Relaxed structures: RbKC2O2

A uniaxial stress strained RbKC2O2 along [010]. Positive strain is tensile. Indices refer to the conventional cell of the ordered crystal (Cmcm). On the tetragonal axes of the simpler crystal in which Rb and K aren't told apart, [010] is of the type <001>. The atoms and the rest of the lattice relaxed, so that the only stress is the imposed one.

RbKC2O2 (Cmcm), unstable to distortion according to a learned potential, relaxed in PBEsol (VASP):
{"group": "Cmcm", "cell": {"a": 5.676, "b": 12.834, "c": 5.666}, "sites": [["C", "4c", 0, 0.1964, 0.25], ["C", "4c", 0, 0.2931, 0.25], ["K", "4c", 0, 0.108, 0.75], ["O", "4c", 0, 0.0949, 0.25], ["O", "4c", 0, 0.3945, 0.25], ["Rb", "4c", 0, 0.3896, 0.75]]}

RbKC2O2 (Cmcm), -3% uniaxial strain along [010], relaxed in HSE06 (VASP):
{"group": "Cmcm", "cell": {"a": 5.792, "b": 12.576, "c": 5.784}, "sites": [["C", "4c", 0, 0.1966, 0.25], ["C", "4c", 0, 0.294, 0.25], ["K", "4c", 0, 0.1085, 0.75], ["O", "4c", 0, 0.0937, 0.25], ["O", "4c", 0, 0.3969, 0.25], ["Rb", "4c", 0, 0.3886, 0.75]]}

RbKC2O2 (Cmcm), -3% uniaxial strain along [010], relaxed in PBEsol (VASP):
{"group": "Cmcm", "cell": {"a": 5.695, "b": 12.449, "c": 5.689}, "sites": [["C", "4c", 0, 0.1957, 0.25], ["C", "4c", 0, 0.2953, 0.25], ["K", "4c", 0, 0.1104, 0.75], ["O", "4c", 0, 0.0916, 0.25], ["O", "4c", 0, 0.3995, 0.25], ["Rb", "4c", 0, 0.387, 0.75]]}

RbKC2O2 (Cmcm), -3% uniaxial strain along [010], relaxed in r2SCAN (VASP):
{"group": "Cmcm", "cell": {"a": 5.735, "b": 12.469, "c": 5.725}, "sites": [["C", "4c", 0, 0.1955, 0.25], ["C", "4c", 0, 0.2942, 0.25], ["K", "4c", 0, 0.1113, 0.75], ["O", "4c", 0, 0.0915, 0.25], ["O", "4c", 0, 0.3982, 0.25], ["Rb", "4c", 0, 0.3873, 0.75]]}

RbKC2O2 (Cmcm), -1.5% uniaxial strain along [010], relaxed in HSE06 (VASP):
{"group": "Cmcm", "cell": {"a": 5.776, "b": 12.77, "c": 5.769}, "sites": [["C", "4c", 0, 0.1969, 0.25], ["C", "4c", 0, 0.2929, 0.25], ["K", "4c", 0, 0.1074, 0.75], ["O", "4c", 0, 0.0954, 0.25], ["O", "4c", 0, 0.3943, 0.25], ["Rb", "4c", 0, 0.39, 0.75]]}

RbKC2O2 (Cmcm), -1.5% uniaxial strain along [010], relaxed in PBEsol (VASP):
{"group": "Cmcm", "cell": {"a": 5.685, "b": 12.642, "c": 5.678}, "sites": [["C", "4c", 0, 0.1962, 0.25], ["C", "4c", 0, 0.2943, 0.25], ["K", "4c", 0, 0.109, 0.75], ["O", "4c", 0, 0.0934, 0.25], ["O", "4c", 0, 0.3971, 0.25], ["Rb", "4c", 0, 0.3884, 0.75]]}

RbKC2O2 (Cmcm), -1.5% uniaxial strain along [010], relaxed in r2SCAN (VASP):
{"group": "Cmcm", "cell": {"a": 5.725, "b": 12.662, "c": 5.712}, "sites": [["C", "4c", 0, 0.1959, 0.25], ["C", "4c", 0, 0.2931, 0.25], ["K", "4c", 0, 0.1099, 0.75], ["O", "4c", 0, 0.0932, 0.25], ["O", "4c", 0, 0.3957, 0.25], ["Rb", "4c", 0, 0.3888, 0.75]]}

RbKC2O2 (Cmcm), +1.5% uniaxial strain along [010], relaxed in HSE06 (VASP):
{"group": "Cmcm", "cell": {"a": 5.756, "b": 13.159, "c": 5.744}, "sites": [["C", "4c", 0, 0.1972, 0.25], ["C", "4c", 0, 0.2904, 0.25], ["K", "4c", 0, 0.1059, 0.75], ["O", "4c", 0, 0.0983, 0.25], ["O", "4c", 0, 0.3891, 0.25], ["Rb", "4c", 0, 0.3916, 0.75]]}

RbKC2O2 (Cmcm), +1.5% uniaxial strain along [010], relaxed in PBEsol (VASP):
{"group": "Cmcm", "cell": {"a": 5.665, "b": 13.027, "c": 5.655}, "sites": [["C", "4c", 0, 0.1965, 0.25], ["C", "4c", 0, 0.2918, 0.25], ["K", "4c", 0, 0.1073, 0.75], ["O", "4c", 0, 0.0963, 0.25], ["O", "4c", 0, 0.3918, 0.25], ["Rb", "4c", 0, 0.3903, 0.75]]}

RbKC2O2 (Cmcm), +1.5% uniaxial strain along [010], relaxed in r2SCAN (VASP):
{"group": "Cmcm", "cell": {"a": 5.704, "b": 13.047, "c": 5.689}, "sites": [["C", "4c", 0, 0.1959, 0.25], ["C", "4c", 0, 0.2904, 0.25], ["K", "4c", 0, 0.1085, 0.75], ["O", "4c", 0, 0.0959, 0.25], ["O", "4c", 0, 0.3902, 0.25], ["Rb", "4c", 0, 0.3916, 0.75]]}

RbKC2O2 (Cmcm), +3% uniaxial strain along [010], relaxed in HSE06 (VASP):
{"group": "Cmcm", "cell": {"a": 5.744, "b": 13.354, "c": 5.729}, "sites": [["C", "4c", 0, 0.1971, 0.25], ["C", "4c", 0, 0.2889, 0.25], ["K", "4c", 0, 0.1059, 0.75], ["O", "4c", 0, 0.0995, 0.25], ["O", "4c", 0, 0.3863, 0.25], ["Rb", "4c", 0, 0.3916, 0.75]]}

RbKC2O2 (Cmcm), +3% uniaxial strain along [010], relaxed in PBEsol (VASP):
{"group": "Cmcm", "cell": {"a": 5.655, "b": 13.219, "c": 5.642}, "sites": [["C", "4c", 0, 0.1964, 0.25], ["C", "4c", 0, 0.2904, 0.25], ["K", "4c", 0, 0.1069, 0.75], ["O", "4c", 0, 0.0976, 0.25], ["O", "4c", 0, 0.389, 0.25], ["Rb", "4c", 0, 0.3905, 0.75]]}

RbKC2O2 (Cmcm), +3% uniaxial strain along [010], relaxed in r2SCAN (VASP):
{"group": "Cmcm", "cell": {"a": 5.694, "b": 13.24, "c": 5.677}, "sites": [["C", "4c", 0, 0.196, 0.25], ["C", "4c", 0, 0.2892, 0.25], ["K", "4c", 0, 0.1081, 0.75], ["O", "4c", 0, 0.0973, 0.25], ["O", "4c", 0, 0.3877, 0.25], ["Rb", "4c", 0, 0.392, 0.75]]}

RbKC2O2 (Cmcm), +3% uniaxial strain along [010], other dimensions held, relaxed in HSE06 (VASP):
{"group": "Cmcm", "cell": {"a": 5.766, "b": 13.354, "c": 5.754}, "sites": [["C", "4c", 0, 0.1971, 0.25], ["C", "4c", 0, 0.289, 0.25], ["K", "4c", 0, 0.1054, 0.75], ["O", "4c", 0, 0.0996, 0.25], ["O", "4c", 0, 0.3864, 0.25], ["Rb", "4c", 0, 0.3913, 0.75]]}

RbKC2O2 (Cmcm), +3% uniaxial strain along [010], other dimensions held, relaxed in PBEsol (VASP):
{"group": "Cmcm", "cell": {"a": 5.676, "b": 13.219, "c": 5.666}, "sites": [["C", "4c", 0, 0.1967, 0.25], ["C", "4c", 0, 0.2907, 0.25], ["K", "4c", 0, 0.1066, 0.75], ["O", "4c", 0, 0.0979, 0.25], ["O", "4c", 0, 0.3893, 0.25], ["Rb", "4c", 0, 0.3902, 0.75]]}

RbKC2O2 (Cmcm), +3% uniaxial strain along [010], other dimensions held, relaxed in r2SCAN (VASP):
{"group": "Cmcm", "cell": {"a": 5.714, "b": 13.24, "c": 5.702}, "sites": [["C", "4c", 0, 0.1961, 0.25], ["C", "4c", 0, 0.2893, 0.25], ["K", "4c", 0, 0.1079, 0.75], ["O", "4c", 0, 0.0974, 0.25], ["O", "4c", 0, 0.3878, 0.25], ["Rb", "4c", 0, 0.3918, 0.75]]}
